Relaxed point defects in Y4Bi4Sn6RhAuO28 (P1)

Each is one defect in a periodic cell, named by the atoms that it adds and removes. Nearby atoms may have rearranged, and its site needn't be the most stable one. Unless it was free, the lattice is the bulk crystal's, which may come from another functional.

One interstitial Rh atom (Au2Bi8O56Rh3Sn12Y8, charge +3), loosely relaxed in r2SCAN:
89
Lattice="-7.4344 -0.0006 -7.3707 7.4387 0.0344 -7.3748 -0.0247 -10.5173 0.0057" pbc="T T T"
Sn 0.002 -5.141 -14.724
Y -0.023 -10.35 -14.648
O -0.41 -6.389 -13.166
O 0.303 -3.817 -13.17
Au 1.82 -2.5 -12.927
Bi 1.839 -7.864 -12.811
Sn -1.904 -7.781 -12.842
Bi -1.862 -2.431 -12.796
O 0.289 -1.199 -12.598
O -0.343 -9.116 -12.513
O 1.819 -3.431 -11.127
O -1.867 -0.774 -11.12
Sn 3.627 -10.458 -10.989
Sn -3.758 -10.441 -10.994
Sn -0.017 -10.433 -10.96
O 1.821 -9.546 -10.982
O -1.833 -6.906 -10.971
O 1.786 -6.383 -10.992
Y -3.704 -5.194 -10.982
Y -0.091 -5.233 -10.996
O -1.872 -3.927 -11.006
O 3.435 -1.356 -9.481
O -3.431 -9.117 -9.448
O -0.335 -9.135 -9.395
O -4.031 -1.193 -9.414
O 0.401 -1.199 -9.421
O 3.951 -9.273 -9.344
Rh 5.087 -5.306 -9.345
Sn 1.873 -2.643 -9.185
Sn -5.556 -2.543 -9.162
Sn 5.513 -8.024 -9.11
Bi -5.408 -7.754 -9.119
Sn -1.876 -7.796 -9.119
Bi 1.769 -7.763 -9.09
Bi -1.929 -2.68 -9.098
O 3.27 -4.27 -8.982
O -3.997 -3.871 -8.952
O -3.453 -6.476 -8.885
O 0.313 -3.924 -8.89
O -0.316 -6.494 -8.824
O 4.138 -6.687 -8.282
O -5.62 -6.082 -7.451
O 5.44 -4.399 -7.538
Rh -3.803 -5.146 -7.402
O -1.926 -4.259 -7.357
Y -3.73 -10.408 -7.318
Y -0.044 -10.417 -7.349
Y 3.661 -10.443 -7.284
O -5.576 -9.219 -7.302
O 1.805 -9.209 -7.285
O -1.92 -8.692 -7.284
Sn -0.058 -5.178 -7.279
O 1.917 -1.685 -7.323
O -5.617 -1.601 -7.319
O -1.875 -1.159 -7.258
O 5.587 -1.108 -7.339
O 5.617 -8.799 -7.249
O 1.775 -6.118 -7.142
Rh 3.553 -5.215 -7.105
O -3.566 -6.478 -5.859
O -4.065 -3.803 -5.938
O 0.315 -3.791 -5.764
O 3.411 -3.868 -5.733
O 3.913 -6.452 -5.565
O -0.538 -6.297 -5.599
Sn -1.987 -7.739 -5.451
Bi -1.831 -2.513 -5.526
Au 1.872 -2.527 -5.504
Bi 1.877 -7.823 -5.403
O -4.091 -1.244 -5.251
O 0.248 -1.161 -5.296
O -3.471 -9.154 -5.155
O 3.977 -9.141 -5.202
O 3.411 -1.261 -5.223
O -0.437 -9.029 -5.106
Y -3.98 -5.089 -4.11
Sn -0.022 -10.408 -3.67
O 1.836 -9.615 -3.672
Y 0.126 -5.011 -3.699
O 1.86 -3.415 -3.688
O 1.84 -6.361 -3.572
O -1.895 -4.031 -3.577
O -1.887 -0.778 -3.647
O -2.449 -6.905 -3.438
O 0.31 -1.238 -2.123
O -0.342 -9.209 -2.046
Bi -1.771 -2.344 -1.868
O -0.618 -6.368 -1.664
O 0.358 -3.885 -1.531

One interstitial Bi atom (Au2Bi9O56Rh2Sn12Y8, charge +5), loosely relaxed in r2SCAN:
89
Lattice="-7.4344 -0.0006 -7.3707 7.4387 0.0344 -7.3748 -0.0247 -10.5173 0.0057" pbc="T T T"
Y -0.043 -10.436 -14.713
O -0.389 -6.411 -13.148
O 0.311 -3.85 -13.113
Sn -1.862 -7.815 -12.894
Bi -1.881 -2.572 -12.841
Au 1.791 -2.484 -12.83
Bi 1.8 -7.948 -12.739
O 0.293 -1.201 -12.58
O -0.331 -9.146 -12.531
O -1.765 -6.963 -11.062
O 1.888 -3.43 -11.069
Sn 3.667 -10.476 -10.978
Sn -0.029 -10.438 -10.958
O 1.825 -9.581 -11
Y -0.059 -5.21 -11.028
O -1.856 -0.808 -11.014
Sn -3.738 0.002 -11.006
O 1.791 -6.425 -10.907
Y 3.712 -5.254 -10.86
O -1.909 -3.98 -10.936
O 4.002 -9.118 -9.459
O -3.446 -9.268 -9.423
O -4.053 -1.276 -9.43
O 0.359 -1.26 -9.435
O 3.423 -1.218 -9.398
O -0.37 -9.24 -9.297
Sn -1.903 -7.971 -9.345
Sn 1.914 -2.585 -9.183
Bi -1.78 -2.486 -9.188
Bi 2.048 -7.823 -9.094
Sn 5.573 -7.811 -9.098
O -3.524 -6.568 -9.136
Bi 5.477 -2.657 -9.115
O 0.433 -3.951 -8.979
O -4.121 -3.867 -8.909
O 3.437 -3.925 -8.892
O 3.989 -6.501 -8.826
O -0.826 -6.28 -8.68
Y -3.812 -10.492 -7.326
Y 3.772 -10.481 -7.328
O 1.945 -9.288 -7.301
O -5.636 -9.234 -7.298
O 5.556 -8.78 -7.312
O -2.297 -8.149 -7.306
O 1.885 -6.159 -7.322
O -5.69 -6.082 -7.333
Bi -2.609 -5.953 -7.317
Rh 3.667 -5.175 -7.302
Sn 7.251 -5.153 -7.335
Sn 0.218 -5.071 -7.327
Rh -4.681 -4.581 -7.328
O 5.463 -4.218 -7.328
O -1.687 -4.051 -7.32
O -5.619 -1.658 -7.293
O 1.863 -1.725 -7.286
O 5.606 -1.205 -7.299
O -1.828 -1.017 -7.286
Y 0.171 -0.051 -7.323
O -0.81 -6.239 -5.911
O 3.967 -6.507 -5.753
O 3.431 -3.943 -5.762
O -4.156 -3.812 -5.782
O 0.439 -3.913 -5.665
Bi 2.059 -7.884 -5.486
O -3.516 -6.54 -5.493
Au 1.927 -2.608 -5.47
Bi -1.741 -2.434 -5.412
O -0.366 -9.233 -5.323
Sn -1.908 -7.969 -5.284
O -3.467 -9.263 -5.195
O 4.009 -9.155 -5.16
O -4.111 -1.274 -5.204
O 0.349 -1.298 -5.192
O 3.42 -1.282 -5.245
O -1.868 -0.776 -3.753
Sn -0.034 -10.432 -3.656
O 1.835 -9.598 -3.662
O 1.785 -6.45 -3.665
Y 3.693 -5.24 -3.737
O -1.914 -4.006 -3.667
O 1.942 -3.482 -3.668
O -1.809 -6.968 -3.555
Y -0.072 -5.248 -3.603
O -0.333 -9.14 -2.103
O 0.292 -1.155 -2.074
Bi 1.798 -7.913 -1.85
Sn 1.753 -2.482 -1.872
O -0.361 -6.486 -1.488
O 0.31 -3.915 -1.528

One interstitial Bi atom (Au2Bi9O56Rh2Sn12Y8, charge +3), loosely relaxed in r2SCAN:
89
Lattice="-7.4344 -0.0006 -7.3707 7.4387 0.0344 -7.3748 -0.0247 -10.5173 0.0057" pbc="T T T"
Sn 0.012 -5.161 -14.699
O -0.381 -6.487 -13.173
O 0.305 -3.893 -13.074
Au 1.811 -2.584 -12.834
Bi 1.39 -8.041 -12.594
O 0.227 -1.254 -12.601
O -0.497 -9.14 -12.424
O 1.756 -9.672 -11.112
O -1.894 -6.867 -11.068
Y 3.7 -5.202 -11.062
Sn 3.667 -10.408 -11.03
O 1.809 -6.437 -11.04
Y -0.007 -5.125 -11.008
O 1.868 -3.483 -11.039
O -1.944 -0.812 -11.033
Sn -3.781 -10.399 -10.941
Y -3.733 -5.231 -10.941
O -1.899 -3.991 -10.947
Sn -0.069 -0.041 -10.95
O 3.945 -9.132 -9.455
O 3.348 -1.194 -9.466
O -0.357 -9.241 -9.406
O -3.373 -9.058 -9.414
O 0.328 -1.251 -9.384
O -4.16 -1.169 -9.397
Sn -1.723 -7.788 -9.297
Sn 1.866 -2.568 -9.151
Sn 5.428 -7.773 -9.107
Bi 5.425 -2.734 -9.08
Bi -1.873 -2.622 -9.112
Bi 1.91 -7.639 -9.046
O -0.224 -6.451 -8.944
O 0.338 -3.901 -8.908
O 3.417 -3.895 -8.89
O -3.998 -3.792 -8.91
O 3.925 -6.431 -8.836
O -3.149 -6.25 -8.84
Y 3.622 -10.457 -7.354
O -5.488 -5.842 -7.36
Y 7.306 -0.066 -7.358
Y -0.064 -10.401 -7.345
O -5.801 -9.425 -7.26
O 1.813 -9.184 -7.301
O 5.521 -8.748 -7.316
O -1.813 -8.366 -7.314
Bi -4.008 -7.596 -7.329
O 1.864 -6.054 -7.321
Sn -0.009 -5.177 -7.331
Rh 3.658 -5.136 -7.291
Rh -3.664 -4.919 -7.31
O 5.539 -4.29 -7.331
O -1.813 -4.149 -7.331
O -5.693 -1.777 -7.283
O 1.888 -1.659 -7.277
O 5.437 -1.211 -7.286
O -1.925 -1.071 -7.275
Y -3.96 -0.242 -7.298
O -3.213 -6.285 -5.756
O -0.275 -6.405 -5.689
O 3.893 -6.447 -5.741
O 0.368 -3.883 -5.747
O 3.427 -3.903 -5.736
O -4.007 -3.826 -5.739
Sn 5.44 -7.769 -5.528
Bi 1.926 -7.745 -5.536
Au 1.882 -2.589 -5.492
Bi -1.84 -2.504 -5.452
Bi 5.451 -2.564 -5.443
Sn -1.735 -7.804 -5.336
O 0.31 -1.301 -5.252
O -0.336 -9.236 -5.235
O -3.393 -9.112 -5.227
O 3.929 -9.141 -5.186
O -4.136 -1.27 -5.228
O 3.355 -1.256 -5.17
O -1.914 -0.807 -3.767
Y -0.008 -5.126 -3.682
O 1.86 -3.504 -3.689
Sn -0.039 -0.031 -3.686
O 1.762 -9.601 -3.593
O -1.902 -6.896 -3.559
O -1.902 -4.007 -3.641
O 1.787 -6.456 -3.537
O -0.498 -9.166 -2.191
Bi 1.357 -7.998 -2.004
O 0.309 -1.201 -2.049
Sn 1.792 -2.594 -1.828
O 0.271 -3.939 -1.567
O -0.371 -6.57 -1.452

One interstitial Au atom (Au3Bi8O56Rh2Sn12Y8, charge +3), loosely relaxed in r2SCAN:
89
Lattice="-7.4344 -0.0006 -7.3707 7.4387 0.0344 -7.3748 -0.0247 -10.5173 0.0057" pbc="T T T"
Y -0.027 -10.317 -14.654
Sn 0.007 -5.128 -14.651
O -0.287 -6.483 -13.135
O 0.357 -3.829 -13.076
Sn -1.873 -7.801 -12.864
Bi -1.812 -2.59 -12.859
Au 1.872 -2.525 -12.88
Bi 1.798 -7.927 -12.795
O -0.341 -9.162 -12.554
O 0.324 -1.233 -12.576
O 1.976 -3.478 -11.075
Sn -3.739 -10.457 -11.007
Sn -0.044 -10.452 -10.973
Sn 3.628 -10.437 -11.018
O 1.805 -9.584 -11.049
O -1.823 -6.929 -10.997
O 1.856 -6.402 -10.974
Y -0.044 -5.279 -10.952
Y -3.693 -5.232 -10.966
O -1.848 -3.967 -11.028
O -1.874 -0.801 -11.047
O -3.45 -9.117 -9.455
O 3.442 -1.32 -9.499
O 3.924 -9.251 -9.365
O -0.395 -9.199 -9.411
O -4.059 -1.193 -9.416
O 0.369 -1.205 -9.427
Sn 5.45 -7.897 -9.164
Bi -1.92 -2.628 -9.178
Sn 1.838 -2.576 -9.193
Bi -5.402 -7.769 -9.132
Sn -1.864 -7.817 -9.145
Bi 1.907 -7.751 -9.051
Au 4.929 -4.857 -9.144
Sn -5.572 -2.542 -9.136
O -4.008 -3.87 -9.001
O -3.443 -6.48 -8.925
O 0.309 -3.911 -8.916
O -0.35 -6.472 -8.839
O 3.237 -3.978 -8.562
O 3.859 -6.835 -8.325
O -5.625 -6.052 -7.516
Rh -3.799 -5.148 -7.456
Y -0.056 -10.394 -7.364
O -1.938 -4.237 -7.37
O 5.605 -1.103 -7.4
Y 3.662 -10.451 -7.269
Y -3.728 -10.414 -7.336
O -5.582 -9.227 -7.318
O 1.822 -9.221 -7.272
O -1.911 -8.737 -7.324
O 5.651 -8.731 -7.308
Sn -0.078 -5.167 -7.305
O 1.884 -1.656 -7.31
O -5.604 -1.623 -7.283
O -1.868 -1.185 -7.265
O 1.773 -6.058 -7.144
Rh 3.57 -5.242 -7.044
O 5.518 -4.416 -6.887
O -3.531 -6.54 -5.981
O -4.04 -3.844 -5.95
O 0.273 -3.793 -5.769
O 3.928 -6.506 -5.582
O -0.515 -6.329 -5.648
O 3.299 -3.933 -5.624
Bi -1.91 -2.57 -5.597
Sn -1.957 -7.815 -5.501
Au 1.824 -2.532 -5.496
Bi 1.866 -7.837 -5.425
O 0.315 -1.183 -5.254
O -3.473 -9.23 -5.243
O 4.026 -9.187 -5.232
O -0.361 -9.094 -5.238
O -4.027 -1.293 -5.245
O 3.37 -1.283 -5.219
Y -3.863 -5.279 -4.227
Sn 0.015 -10.337 -3.68
O 1.871 -9.563 -3.688
Y 0.077 -5.056 -3.712
O 1.726 -3.383 -3.668
O -1.848 -0.687 -3.665
O -2.336 -7.094 -3.624
O 1.809 -6.356 -3.575
O -1.987 -4.091 -3.644
O -0.354 -9.072 -2.109
O 0.345 -1.125 -2.086
Bi -1.703 -2.158 -1.941
O -0.818 -6.161 -1.618
O 0.296 -3.815 -1.457

One interstitial Au atom (Au3Bi8O56Rh2Sn12Y8, charge +2, atomic moments summing to 1 μB), loosely relaxed in r2SCAN:
89
Lattice="-7.4344 -0.0006 -7.3707 7.4387 0.0344 -7.3748 -0.0247 -10.5173 0.0057" pbc="T T T"
Y -0.038 -10.331 -14.658
Sn -0.004 -5.153 -14.66
O -0.289 -6.489 -13.118
O 0.355 -3.838 -13.086
Sn -1.88 -7.804 -12.853
Bi -1.832 -2.624 -12.876
Au 1.864 -2.523 -12.882
Bi 1.8 -7.916 -12.79
O -0.349 -9.167 -12.552
O 0.317 -1.233 -12.58
O 1.969 -3.471 -11.071
Sn -3.745 -10.457 -10.999
Sn -0.047 -10.456 -10.973
Sn 3.623 -10.43 -11.014
O 1.8 -9.583 -11.05
O -1.824 -6.93 -10.99
O 1.868 -6.388 -10.978
Y -0.04 -5.274 -10.951
Y -3.695 -5.234 -10.965
O -1.848 -3.98 -11.041
O -1.878 -0.801 -11.033
O 3.438 -1.312 -9.495
O -0.408 -9.204 -9.412
O 3.937 -9.236 -9.368
O -3.463 -9.115 -9.448
O -4.074 -1.197 -9.417
O 0.379 -1.209 -9.429
Au 4.963 -4.837 -9.212
Bi -1.914 -2.622 -9.182
Sn 1.842 -2.588 -9.168
Sn 5.474 -7.879 -9.147
Sn -1.872 -7.819 -9.143
Bi -5.44 -7.745 -9.114
Sn -5.58 -2.553 -9.138
Bi 1.938 -7.717 -9.033
O -4.012 -3.875 -8.996
O -3.453 -6.484 -8.919
O 0.287 -3.907 -8.92
O -0.357 -6.471 -8.843
O 3.2 -3.951 -8.508
O 3.88 -6.797 -8.34
O -5.612 -6.054 -7.484
Y -0.052 -10.385 -7.372
Rh -3.796 -5.148 -7.446
O -1.933 -4.237 -7.371
O 5.593 -1.117 -7.41
Y -3.735 -10.407 -7.341
Y 3.664 -10.443 -7.268
O -5.599 -9.225 -7.313
O 1.83 -9.206 -7.277
O -1.914 -8.723 -7.318
O 5.633 -8.742 -7.296
Sn -0.077 -5.17 -7.306
O -5.613 -1.625 -7.288
O 1.869 -1.627 -7.299
O -1.869 -1.147 -7.334
O 1.767 -6.076 -7.155
Rh 3.565 -5.238 -7.029
O 5.514 -4.423 -6.905
O -3.525 -6.534 -5.964
O -4.041 -3.833 -5.95
O 0.288 -3.798 -5.778
O -0.502 -6.341 -5.652
O 3.919 -6.523 -5.565
O 3.321 -3.921 -5.608
Bi -1.884 -2.555 -5.61
Sn -1.954 -7.811 -5.493
Au 1.83 -2.527 -5.492
Bi 1.863 -7.83 -5.418
O 0.301 -1.182 -5.259
O -3.474 -9.22 -5.239
O 4.024 -9.194 -5.222
O -0.369 -9.1 -5.23
O -4.042 -1.277 -5.248
O 3.371 -1.275 -5.217
Y -3.844 -5.244 -4.22
O -1.937 -4.039 -3.784
Sn 0.007 -10.353 -3.676
O 1.861 -9.572 -3.686
Y 0.057 -5.065 -3.693
O 1.729 -3.394 -3.669
O -1.861 -0.694 -3.674
O -2.302 -7.08 -3.615
O 1.814 -6.358 -3.577
O -0.374 -9.124 -2.09
O 0.334 -1.155 -2.094
Bi -1.737 -2.182 -1.953
O -0.671 -6.279 -1.583
O 0.298 -3.837 -1.461

One interstitial Sn atom (Au2Bi8O56Rh2Sn13Y8, charge +4), loosely relaxed in r2SCAN:
89
Lattice="-7.4344 -0.0006 -7.3707 7.4387 0.0344 -7.3748 -0.0247 -10.5173 0.0057" pbc="T T T"
Y -0.018 -10.314 -14.65
O -0.332 -6.431 -13.12
O 0.366 -3.827 -13.093
Bi 1.822 -7.926 -12.802
Sn -1.887 -7.786 -12.847
Bi -1.84 -2.496 -12.828
O -0.35 -9.155 -12.559
O 0.31 -1.228 -12.589
O -1.852 -3.93 -11.052
O 1.957 -3.448 -11.101
O -1.864 -0.815 -11.109
Sn -3.74 -10.459 -10.997
Sn -0.03 -10.453 -10.973
Sn 3.612 -10.414 -11.024
O 1.799 -9.55 -11.05
O -1.831 -6.911 -10.985
O 1.824 -6.399 -10.985
Y -0.061 -5.253 -10.976
Y -3.68 -5.228 -10.972
O 3.441 -1.29 -9.504
O -0.351 -9.166 -9.42
O 3.912 -9.24 -9.362
O -3.426 -9.133 -9.448
O -4.048 -1.209 -9.419
O 0.402 -1.205 -9.43
Sn 5.491 -7.991 -9.176
Bi -1.92 -2.647 -9.158
Sn 1.88 -2.608 -9.183
Bi -5.391 -7.764 -9.125
Sn -1.862 -7.817 -9.137
Bi 1.807 -7.734 -9.08
Sn 5.14 -5.021 -9.094
Sn -5.579 -2.562 -9.147
O -3.997 -3.877 -8.985
O -3.426 -6.482 -8.905
O -0.321 -6.488 -8.851
O 0.328 -3.92 -8.926
O 3.344 -4.033 -8.752
O 3.986 -6.593 -8.548
O -5.556 -6.089 -7.47
Y -0.039 -10.4 -7.354
Rh -3.764 -5.145 -7.438
O -1.91 -4.218 -7.366
O 5.59 -1.059 -7.408
Y -3.721 -10.41 -7.343
Y 3.647 -10.411 -7.267
O -5.57 -9.228 -7.314
O 1.809 -9.194 -7.277
O -1.891 -8.731 -7.311
O 5.583 -8.718 -7.292
Sn -7.326 -5.181 -7.257
Sn -0.054 -5.168 -7.321
O 1.917 -1.657 -7.316
O -5.623 -1.621 -7.307
O -1.863 -1.194 -7.253
O 1.774 -6.105 -7.18
O 5.531 -4.409 -7.216
Rh 3.528 -5.217 -7.043
O -4.027 -3.816 -5.953
O -3.505 -6.515 -5.939
O 0.314 -3.789 -5.79
O -0.504 -6.31 -5.658
O 3.899 -6.51 -5.576
O 3.364 -3.899 -5.635
Bi -1.877 -2.544 -5.597
Sn -1.942 -7.79 -5.48
Au -5.572 -2.539 -5.525
Au 1.862 -2.523 -5.502
Bi 1.885 -7.842 -5.413
O -4.039 -1.262 -5.259
O 0.297 -1.18 -5.277
O -3.476 -9.187 -5.224
O 4.011 -9.174 -5.211
O -0.375 -9.084 -5.197
O 3.404 -1.273 -5.224
Y -3.943 -5.222 -4.237
Y 0.16 -5.037 -3.799
Sn 0.031 -10.368 -3.686
O 1.873 -9.58 -3.673
O 1.783 -3.391 -3.682
O -2.282 -7.041 -3.568
O 1.831 -6.353 -3.563
O -1.864 -0.672 -3.642
O -2.003 -4.244 -3.51
O -0.334 -9.17 -2.062
O 0.321 -1.191 -2.116
Bi -1.777 -2.091 -1.935
O -0.684 -6.309 -1.541
O 0.305 -3.902 -1.501

One interstitial Sn atom (Au2Bi8O56Rh2Sn13Y8, charge +2), loosely relaxed in r2SCAN:
89
Lattice="-7.4344 -0.0006 -7.3707 7.4387 0.0344 -7.3748 -0.0247 -10.5173 0.0057" pbc="T T T"
O -0.39 -6.445 -13.161
O -0.07 -3.857 -13.004
O -0.049 -1.117 -12.672
O -0.483 -9.063 -12.527
O 1.807 -10.074 -11.431
O 1.84 -6.543 -11.108
Sn -0.229 -10.372 -10.973
O -1.957 -6.824 -10.995
Y -0.122 -5.259 -11.003
Y 3.768 -5.215 -10.956
O -1.908 -3.964 -10.967
O 1.838 -3.888 -10.951
O -2.007 -0.778 -10.974
O -3.41 -9.054 -9.463
O 3.378 -1.231 -9.528
O 0.384 -1.148 -9.493
O -0.372 -9.098 -9.425
O 3.876 -9.069 -9.445
O -4.12 -1.138 -9.318
Sn -1.886 -7.707 -9.168
Sn 5.45 -7.711 -9.169
Sn -5.604 -2.566 -9.166
Sn 1.829 -2.556 -9.214
Bi -1.961 -2.684 -9.096
Bi 5.444 -2.634 -9.099
Bi -5.525 -7.556 -9.017
Bi 1.862 -7.602 -9.002
O -0.33 -6.415 -8.894
O 3.908 -6.396 -8.865
O -3.997 -3.878 -8.932
O 0.284 -3.829 -8.876
O 3.406 -3.836 -8.879
O -3.525 -6.44 -8.84
Y -3.421 -10.222 -7.499
Y 7.034 -10.172 -7.515
Y 0.035 -10.428 -7.354
O -1.863 -4.272 -7.388
O 5.451 -4.215 -7.36
Y 3.584 -10.422 -7.311
O 1.815 -9.111 -7.26
O -1.866 -8.59 -7.324
O 5.389 -8.607 -7.33
O 1.831 -6.026 -7.35
O -5.601 -5.928 -7.283
Rh -3.691 -5.121 -7.295
Sn -0.006 -5.127 -7.312
Rh 3.621 -5.104 -7.301
Sn 7.293 -5.127 -7.336
O 1.856 -1.62 -7.322
O -1.767 -1.094 -7.336
O 5.439 -1.073 -7.327
O -5.634 -2.3 -7.159
O -5.626 -9.899 -7.094
O -3.497 -6.462 -5.775
O -0.382 -6.351 -5.715
O 3.884 -6.415 -5.722
O -3.649 -3.899 -5.654
O 0.365 -3.851 -5.723
O 3.369 -3.882 -5.748
Sn -5.62 -0.846 -5.727
Bi -5.481 -7.686 -5.553
Sn -1.861 -7.735 -5.461
Sn 5.457 -7.727 -5.474
Au -5.563 -3.542 -5.528
Bi -1.802 -2.482 -5.455
Au 1.858 -2.532 -5.498
Bi 5.482 -2.505 -5.464
Bi 1.888 -7.841 -5.388
O -3.713 -1.083 -5.379
O -0.382 -9.14 -5.195
O 3.907 -9.109 -5.177
O 0.379 -1.156 -5.235
O 3.293 -1.173 -5.219
O -3.444 -9 -5.114
Y 3.681 -5.132 -3.658
O 1.866 -3.431 -3.689
Sn -3.619 -10.402 -3.606
Sn -0.007 -10.417 -3.606
Sn 3.587 -10.414 -3.579
O 1.792 -9.471 -3.585
O -1.909 -6.839 -3.615
Y -0.061 -5.167 -3.619
O -1.875 -3.961 -3.587
O -1.802 -0.814 -3.642
O 1.82 -6.405 -3.419
O -0.571 -9.158 -2.107
O 0.397 -1.123 -1.979
O 0.281 -3.929 -1.568
O -0.367 -6.507 -1.473

O in place of one Y atom (Au2Bi8O57Rh2Sn12Y7, charge +1, atomic moments summing to 1.7 μB), loosely relaxed in r2SCAN:
88
Lattice="-7.4344 -0.0006 -7.3707 7.4387 0.0344 -7.3748 -0.0247 -10.5173 0.0057" pbc="T T T"
Sn -0.052 -5.179 -14.673
O 0.282 -3.83 -13.138
O -0.402 -6.367 -13.036
Au 1.8 -2.54 -12.893
Sn -1.913 -7.79 -12.844
Bi -1.89 -2.428 -12.792
O -0.392 -9.142 -12.57
O 0.277 -1.226 -12.6
O 1.812 -9.609 -11.085
O 3.363 -5.204 -11.114
O 1.598 -3.319 -11.052
O -1.912 -0.759 -11.138
Sn 3.638 -10.459 -10.984
Sn -3.8 -10.444 -10.98
Sn -0.058 -10.412 -10.994
O -2.021 -6.923 -10.995
O 2.329 -5.882 -10.992
Y -0.096 -5.079 -11.016
O -1.91 -3.999 -10.974
O -0.44 -9.162 -9.443
O -3.484 -9.146 -9.415
O 3.946 -9.125 -9.427
O -4.078 -1.243 -9.426
O 3.363 -1.227 -9.414
O 0.319 -1.141 -9.408
Sn -1.917 -7.793 -9.155
Sn 1.791 -2.53 -9.159
Sn 5.541 -7.824 -9.143
Bi -5.57 -7.684 -9.066
Bi 5.389 -2.786 -9.07
Bi 2 -7.689 -9.007
O -0.35 -6.439 -8.955
Bi -1.993 -2.706 -9.015
O -4.076 -3.918 -8.864
O 0.268 -3.877 -8.881
O -3.495 -6.443 -8.846
O 3.331 -3.813 -8.63
O 3.973 -6.601 -8.537
Y -3.752 -10.471 -7.364
Y -0.11 -10.404 -7.399
Y 7.345 -10.395 -7.363
O 1.821 -9.126 -7.414
O -1.947 -4.343 -7.36
Y 3.679 -10.436 -7.326
O -1.904 -8.726 -7.331
O 5.527 -8.709 -7.298
O -5.623 -6.092 -7.326
O 1.817 -6.082 -7.322
Rh -3.825 -5.195 -7.305
Sn -0.051 -5.193 -7.338
Rh 3.628 -5.181 -7.26
O 5.488 -4.354 -7.33
O -5.599 -1.65 -7.308
O 1.787 -1.612 -7.269
O -1.9 -1.14 -7.313
O -5.61 -9.179 -7.168
O 5.537 -1.092 -7.23
O -3.51 -6.646 -6.049
O -4.072 -3.821 -5.982
O -0.414 -6.434 -5.761
O 3.37 -3.887 -5.778
O 3.925 -6.444 -5.733
O 0.315 -3.898 -5.748
Bi -5.446 -7.929 -5.456
Sn -1.898 -7.833 -5.496
Au 1.818 -2.586 -5.492
Bi 1.841 -7.876 -5.375
Bi -1.913 -2.58 -5.346
O -3.487 -9.165 -5.197
O -0.358 -9.208 -5.246
O 3.929 -9.147 -5.214
O -4.107 -1.297 -5.214
O 0.286 -1.302 -5.187
O 3.328 -1.268 -5.212
O -1.916 -0.771 -3.766
O 1.793 -9.59 -3.683
Y 3.656 -5.198 -3.666
O 1.886 -3.485 -3.683
Sn -0.059 -10.464 -3.621
O -1.79 -7.086 -3.626
O 1.792 -6.426 -3.582
Y -0.2 -5.326 -3.625
O -1.803 -3.887 -3.582
O 0.346 -1.197 -2.058
O -0.406 -9.231 -2.025
Sn 1.788 -2.589 -1.802
O -0.364 -6.518 -1.479
O 0.28 -3.936 -1.495

O in place of one Y atom (Au2Bi8O57Rh2Sn12Y7, charge -1, atomic moments summing to 1.8 μB), loosely relaxed in r2SCAN:
88
Lattice="-7.4344 -0.0006 -7.3707 7.4387 0.0344 -7.3748 -0.0247 -10.5173 0.0057" pbc="T T T"
Sn -0.05 -5.17 -14.687
O 0.303 -3.828 -13.152
O -0.404 -6.367 -13.06
Sn -1.908 -7.789 -12.853
Au 1.817 -2.54 -12.9
Bi -1.895 -2.462 -12.811
O -0.421 -9.163 -12.577
O 0.296 -1.211 -12.623
O 1.812 -9.598 -11.086
O 3.299 -5.382 -11.103
O 1.572 -3.289 -11.054
O -1.899 -0.771 -11.116
Sn -3.784 -10.442 -10.987
Sn -0.045 -10.411 -11
Sn 3.633 -10.44 -11
O -1.99 -6.936 -11
O 2.116 -6.023 -10.967
Y -0.014 -5.07 -11.018
O -1.882 -3.997 -10.966
O -0.465 -9.186 -9.444
O -3.487 -9.131 -9.424
O 3.973 -9.139 -9.437
O -4.064 -1.233 -9.432
O 3.364 -1.207 -9.43
O 0.343 -1.138 -9.404
Sn -1.901 -7.786 -9.159
Sn 1.816 -2.533 -9.151
Sn 5.538 -7.812 -9.145
Bi -5.55 -7.697 -9.088
Bi 5.325 -2.803 -9.084
Bi 2.066 -7.617 -9.009
Bi -1.978 -2.692 -9.037
O -3.488 -6.444 -8.865
O -0.353 -6.432 -8.939
O -4.052 -3.895 -8.873
O 0.286 -3.869 -8.877
O 3.346 -3.781 -8.658
O 3.992 -6.628 -8.547
Y -3.754 -10.462 -7.369
Y -0.089 -10.392 -7.395
Y 7.343 -10.374 -7.357
O 1.842 -9.131 -7.378
O -1.937 -4.323 -7.368
Y 3.682 -10.431 -7.344
O -1.899 -8.723 -7.336
O 5.552 -8.722 -7.306
O -5.614 -6.089 -7.333
O 1.83 -6.065 -7.3
Rh -3.817 -5.177 -7.322
Sn -0.039 -5.184 -7.338
O 5.505 -4.31 -7.308
O -5.558 -1.658 -7.316
O 1.806 -1.595 -7.269
O -1.899 -1.128 -7.324
O -5.604 -9.179 -7.21
Rh 3.644 -5.161 -7.219
O 5.539 -1.097 -7.241
O -3.503 -6.657 -6.061
O -4.062 -3.84 -5.949
O -0.426 -6.415 -5.769
O 0.325 -3.883 -5.753
O 3.913 -6.487 -5.696
O 3.408 -3.9 -5.722
Bi -5.402 -7.834 -5.495
Sn -1.888 -7.828 -5.504
Au 1.842 -2.569 -5.485
Bi 1.893 -7.849 -5.417
Bi -1.897 -2.572 -5.365
O -0.357 -9.195 -5.255
O -3.477 -9.158 -5.209
O 3.942 -9.158 -5.22
O -4.097 -1.289 -5.221
O 0.259 -1.273 -5.204
O 3.356 -1.262 -5.215
O -1.919 -0.758 -3.771
O 1.805 -9.586 -3.689
Y 3.689 -5.2 -3.676
O 1.891 -3.477 -3.681
Sn -0.057 -10.454 -3.634
O -1.745 -7.098 -3.636
O 1.804 -6.401 -3.58
Y -0.197 -5.326 -3.63
O -1.801 -3.89 -3.61
O 0.375 -1.172 -2.062
O -0.399 -9.22 -2.032
Sn 1.798 -2.582 -1.811
O -0.368 -6.507 -1.482
O 0.31 -3.941 -1.506
